Relaxed structures: Im-3m Fe(100) on Imma Zn2SnO4(010) [spinel (110)]

6 cells of Fe(100) on 1 of Zn2SnO4(010), with [001] along [100]; the film is strained by +4.8% and +1.1% in the plane and −3.2% along its normal. The learned potential PET-MAD placed the film on the substrate, for up to three pairs of terminations. DFT then relaxed up to 6 Å on each side of the interface, with the rest of the substrate held and the rest of the film rigid, and the same atoms of each slab alone.

The interface (Fe54O64Sn16Zn32), relaxed in r2SCAN+rVV10:
166
Lattice="5.9844 0 0 0 8.6596 0 0 0 50.4" pbc="T T F"
O 1.538 4.571 7.184
O 4.448 4.571 7.182
O 1.453 8.418 7.182
O 4.529 8.416 7.184
Zn 1.496 6.496 7.421
Zn 4.489 6.494 7.419
Zn 2.992 0.754 7.614
Zn 0.001 3.574 7.614
Sn 0 0.033 8.574
Sn 2.994 4.294 8.574
O 2.993 6.356 8.732
O 0.001 6.633 8.733
O 5.983 2.065 8.76
O 2.991 2.263 8.76
O 1.391 0.06 10.221
O 4.593 0.06 10.22
O 1.601 4.268 10.22
O 4.385 4.269 10.222
Zn 1.496 2.165 10.274
Zn 4.488 2.165 10.274
Zn 0 5.482 10.308
Zn 2.993 7.506 10.307
O 5.983 2.042 11.7
O 2.991 2.287 11.701
Sn 0 0 11.78
Sn 2.992 4.33 11.78
O 2.992 6.368 11.886
O 0 6.622 11.886
Zn 2.992 1.222 13.339
Zn 0 3.108 13.339
O 1.593 4.335 13.339
O 4.391 4.335 13.339
Zn 1.496 6.495 13.339
Zn 4.488 6.495 13.339
O 1.399 8.654 13.339
O 4.585 8.654 13.339
O 2.992 6.368 14.792
O 0 6.622 14.792
Sn 0 0 14.898
Sn 2.992 4.33 14.898
O 0 2.038 15.004
O 2.992 2.292 15.004
O 1.399 0.006 16.457
O 4.585 0.006 16.457
Zn 1.496 2.165 16.457
Zn 4.488 2.165 16.457
O 1.593 4.324 16.457
O 4.391 4.324 16.457
Zn 0 5.552 16.457
Zn 2.992 7.438 16.457
O 0 2.038 17.91
O 2.992 2.292 17.91
Sn 0 0 18.016
Sn 2.992 4.33 18.016
O 2.992 6.368 18.121
O 0 6.622 18.121
Zn 2.992 1.222 19.575
Zn 0 3.108 19.575
O 1.593 4.335 19.575
O 4.391 4.335 19.575
Zn 1.496 6.495 19.575
Zn 4.488 6.495 19.575
O 1.399 8.654 19.575
O 4.585 8.654 19.575
O 2.992 6.368 21.028
O 0 6.622 21.028
Sn 0 0 21.134
Sn 2.992 4.33 21.134
O 0 2.038 21.239
O 2.992 2.292 21.239
O 1.399 0.006 22.693
O 4.585 0.006 22.693
Zn 1.496 2.165 22.693
Zn 4.488 2.165 22.693
O 1.593 4.324 22.693
O 4.391 4.324 22.693
Zn 0 5.552 22.693
Zn 2.992 7.438 22.693
O 0 2.038 24.146
O 2.992 2.292 24.146
Sn 0 0 24.252
Sn 2.992 4.33 24.252
O 2.992 6.368 24.357
O 0 6.622 24.357
O 1.392 0.009 25.809
O 4.593 0.011 25.809
Zn 2.992 1.215 25.803
Zn 0 3.107 25.808
O 1.597 4.311 25.807
O 4.386 4.311 25.808
Zn 1.498 6.492 25.799
Zn 4.486 6.492 25.8
O 2.992 6.383 27.221
O 0.001 6.613 27.224
Sn 2.991 4.344 27.373
Sn 0 8.648 27.363
O 0.001 2.047 27.528
O 2.99 2.271 27.505
Zn 5.982 5.443 28.811
Zn 1.51 2.215 28.879
Zn 4.473 2.216 28.879
O 1.611 4.311 28.896
O 4.368 4.314 28.896
Zn 2.995 7.438 28.941
O 1.388 8.648 28.9
O 4.603 8.651 28.905
Sn 2.987 5.127 30.478
O 5.978 6.428 30.537
Sn 0.006 8.475 30.488
O 1.47 2.157 30.786
O 4.538 2.161 30.787
O 3.019 8.209 31.718
Fe 1.394 3.475 32.097
Fe 4.585 3.48 32.094
Fe 1.647 0.881 32.233
Fe 4.353 0.887 32.239
Fe 1.317 6.435 32.16
Fe 4.623 6.466 32.163
Fe 2.988 5.044 33.476
Fe 0.002 8.027 33.544
Fe 5.971 5.02 33.556
Fe 0.002 2.208 33.688
Fe 2.993 2.251 33.684
Fe 2.989 7.904 33.687
Fe 1.473 6.501 34.929
Fe 4.502 6.505 34.933
Fe 1.504 0.749 35.007
Fe 4.481 0.749 35.008
Fe 1.498 3.686 34.983
Fe 4.482 3.686 34.984
Fe 2.989 7.952 36.342
Fe 2.99 2.212 36.375
Fe 5.982 2.207 36.371
Fe 2.989 5.095 36.351
Fe 5.982 5.096 36.357
Fe 5.983 7.954 36.35
Fe 1.494 0.758 37.73
Fe 4.486 0.758 37.73
Fe 1.494 3.644 37.73
Fe 4.486 3.644 37.73
Fe 1.494 6.531 37.73
Fe 4.486 6.531 37.73
Fe 2.99 2.201 39.112
Fe 5.982 2.201 39.112
Fe 2.99 5.088 39.112
Fe 5.982 5.088 39.112
Fe 2.99 7.974 39.112
Fe 5.982 7.974 39.112
Fe 1.494 0.758 40.493
Fe 4.486 0.758 40.493
Fe 1.494 3.644 40.493
Fe 4.486 3.644 40.493
Fe 1.494 6.531 40.493
Fe 4.486 6.531 40.493
Fe 2.99 2.201 41.874
Fe 5.982 2.201 41.874
Fe 2.99 5.088 41.874
Fe 5.982 5.088 41.874
Fe 2.99 7.974 41.874
Fe 5.982 7.974 41.874
Fe 1.494 0.758 43.255
Fe 4.486 0.758 43.255
Fe 1.494 3.644 43.255
Fe 4.486 3.644 43.255
Fe 1.494 6.531 43.255
Fe 4.486 6.531 43.255

The strained slab of Im-3m Fe(100) alone (Fe54), relaxed in r2SCAN+rVV10:
54
Lattice="5.9844 0 0 0 8.6596 0 0 0 25.6" pbc="T T F"
Fe 1.5 0.761 7.361
Fe 4.492 0.761 7.361
Fe 1.5 3.648 7.361
Fe 4.492 3.648 7.361
Fe 1.5 6.535 7.361
Fe 4.492 6.535 7.361
Fe 0.004 2.205 8.636
Fe 2.996 2.205 8.636
Fe 0.004 5.091 8.636
Fe 2.996 5.091 8.636
Fe 0.004 7.978 8.636
Fe 2.996 7.978 8.636
Fe 1.5 0.761 10.044
Fe 4.492 0.761 10.044
Fe 1.5 3.648 10.044
Fe 4.492 3.648 10.044
Fe 1.5 6.534 10.044
Fe 4.492 6.534 10.044
Fe 0.004 2.205 11.425
Fe 2.996 2.205 11.425
Fe 0.004 5.091 11.425
Fe 2.996 5.091 11.425
Fe 0.004 7.978 11.425
Fe 2.996 7.978 11.425
Fe 1.5 0.761 12.8
Fe 4.492 0.761 12.8
Fe 1.5 3.648 12.8
Fe 4.492 3.648 12.8
Fe 1.5 6.535 12.8
Fe 4.492 6.535 12.8
Fe 0.004 2.205 14.181
Fe 2.996 2.205 14.181
Fe 0.004 5.091 14.181
Fe 2.996 5.091 14.181
Fe 0.004 7.978 14.181
Fe 2.996 7.978 14.181
Fe 1.5 0.761 15.562
Fe 4.492 0.761 15.562
Fe 1.5 3.648 15.562
Fe 4.492 3.648 15.562
Fe 1.5 6.535 15.562
Fe 4.492 6.535 15.562
Fe 0.004 2.205 16.943
Fe 2.996 2.205 16.943
Fe 0.004 5.091 16.943
Fe 2.996 5.091 16.943
Fe 0.004 7.978 16.943
Fe 2.996 7.978 16.943
Fe 1.5 0.761 18.324
Fe 4.492 0.761 18.324
Fe 1.5 3.648 18.324
Fe 4.492 3.648 18.324
Fe 1.5 6.535 18.324
Fe 4.492 6.535 18.324

The interface (Fe54O64Sn16Zn32), relaxed in r2SCAN+rVV10:
166
Lattice="5.9844 0 0 0 8.6596 0 0 0 50.4" pbc="T T F"
O 0.005 2.157 7.047
O 2.995 2.173 7.042
O 2.994 6.004 7.137
O 0.005 6.984 7.14
Sn 0.003 0.271 7.284
Sn 2.993 4.059 7.283
Zn 1.502 6.497 8.523
Zn 4.493 6.492 8.521
O 1.439 0.024 8.76
O 4.549 0.022 8.757
Zn 2.995 1.258 8.775
Zn 0.001 3.07 8.779
O 1.557 4.306 8.758
O 4.429 4.306 8.759
O 2.991 6.412 10.075
O 5.983 6.577 10.075
Sn 2.993 4.396 10.299
Sn 0 8.593 10.298
O 0 1.984 10.414
O 2.993 2.345 10.411
Zn 1.499 2.163 11.829
Zn 4.491 2.166 11.83
O 1.59 4.351 11.839
O 4.395 4.352 11.84
Zn 0.001 5.582 11.798
Zn 2.993 7.408 11.799
O 1.402 8.638 11.839
O 4.583 8.639 11.839
O 0 2.038 13.282
O 2.992 2.292 13.282
Sn 0 0 13.387
Sn 2.992 4.33 13.387
O 2.992 6.368 13.493
O 0 6.622 13.493
Zn 2.992 1.222 14.946
Zn 0 3.108 14.946
O 1.593 4.335 14.946
O 4.391 4.335 14.946
Zn 1.496 6.495 14.946
Zn 4.488 6.495 14.946
O 1.399 8.654 14.946
O 4.585 8.654 14.946
O 2.992 6.368 16.4
O 0 6.622 16.4
Sn 0 0 16.505
Sn 2.992 4.33 16.505
O 0 2.038 16.611
O 2.992 2.292 16.611
O 1.399 0.006 18.064
O 4.585 0.006 18.064
Zn 1.496 2.165 18.064
Zn 4.488 2.165 18.064
O 1.593 4.324 18.064
O 4.391 4.324 18.064
Zn 0 5.552 18.064
Zn 2.992 7.438 18.064
O 0 2.038 19.518
O 2.992 2.292 19.518
Sn 0 0 19.623
Sn 2.992 4.33 19.623
O 2.992 6.368 19.729
O 0 6.622 19.729
Zn 2.992 1.222 21.182
Zn 0 3.108 21.182
O 1.593 4.335 21.182
O 4.391 4.335 21.182
Zn 1.496 6.495 21.182
Zn 4.488 6.495 21.182
O 1.399 8.654 21.182
O 4.585 8.654 21.182
O 2.992 6.368 22.636
O 0 6.622 22.636
Sn 0 0 22.741
Sn 2.992 4.33 22.741
O 0 2.038 22.847
O 2.992 2.292 22.847
O 1.399 0.006 24.3
O 4.585 0.006 24.3
Zn 1.496 2.165 24.3
Zn 4.488 2.165 24.3
O 1.593 4.324 24.3
O 4.391 4.324 24.3
Zn 0 5.552 24.3
Zn 2.992 7.438 24.3
O 0 2.036 25.742
O 2.992 2.293 25.741
Sn 2.992 4.33 25.86
Sn 0 8.659 25.86
O 2.992 6.368 25.954
O 0 6.621 25.954
Zn 2.992 1.153 27.341
Zn 0 3.176 27.341
O 1.603 4.374 27.417
O 4.381 4.375 27.418
Zn 1.496 6.495 27.389
Zn 4.488 6.495 27.389
O 1.389 8.615 27.417
O 4.595 8.615 27.417
O 0.001 1.999 28.937
O 2.993 2.331 28.937
O 2.992 6.404 28.889
O -0.001 6.585 28.884
Sn 2.992 4.397 29.018
Sn 0 8.592 29.016
Zn 1.498 2.163 30.219
Zn 4.49 2.165 30.219
O 1.477 0.168 30.427
O 4.505 0.169 30.426
O 1.513 4.16 30.428
O 4.469 4.161 30.429
Zn 5.984 5.508 30.55
Zn 2.991 7.481 30.556
Fe 1.439 0.574 32.343
Fe 4.54 0.574 32.342
Fe 1.546 3.748 32.344
Fe 4.432 3.749 32.344
Fe 1.49 6.488 32.467
Fe 4.489 6.486 32.467
Fe 2.989 2.157 33.588
Fe 5.981 2.164 33.589
Fe 5.982 5.047 33.708
Fe 2.99 7.932 33.702
Fe 2.989 5.057 33.764
Fe 5.981 7.922 33.763
Fe 1.5 0.746 35.046
Fe 4.479 0.746 35.046
Fe 1.488 3.573 35.048
Fe 4.491 3.573 35.047
Fe 1.494 6.49 35.132
Fe 4.485 6.49 35.132
Fe 2.989 2.158 36.44
Fe 5.982 2.16 36.44
Fe 2.989 5.028 36.469
Fe 5.982 5.027 36.464
Fe 2.989 7.952 36.463
Fe 5.982 7.951 36.469
Fe 1.493 0.716 37.83
Fe 4.486 0.716 37.83
Fe 1.493 3.603 37.83
Fe 4.486 3.603 37.83
Fe 1.493 6.489 37.83
Fe 4.486 6.489 37.83
Fe 2.989 2.159 39.211
Fe 5.982 2.159 39.211
Fe 2.989 5.046 39.211
Fe 5.982 5.046 39.211
Fe 2.989 7.933 39.211
Fe 5.982 7.933 39.211
Fe 1.493 0.716 40.592
Fe 4.486 0.716 40.592
Fe 1.493 3.603 40.592
Fe 4.486 3.603 40.592
Fe 1.493 6.489 40.592
Fe 4.486 6.489 40.592
Fe 2.989 2.159 41.973
Fe 5.982 2.159 41.973
Fe 2.989 5.046 41.973
Fe 5.982 5.046 41.973
Fe 2.989 7.933 41.973
Fe 5.982 7.933 41.973
Fe 1.493 0.716 43.354
Fe 4.486 0.716 43.354
Fe 1.493 3.603 43.354
Fe 4.486 3.603 43.354
Fe 1.493 6.489 43.354
Fe 4.486 6.489 43.354
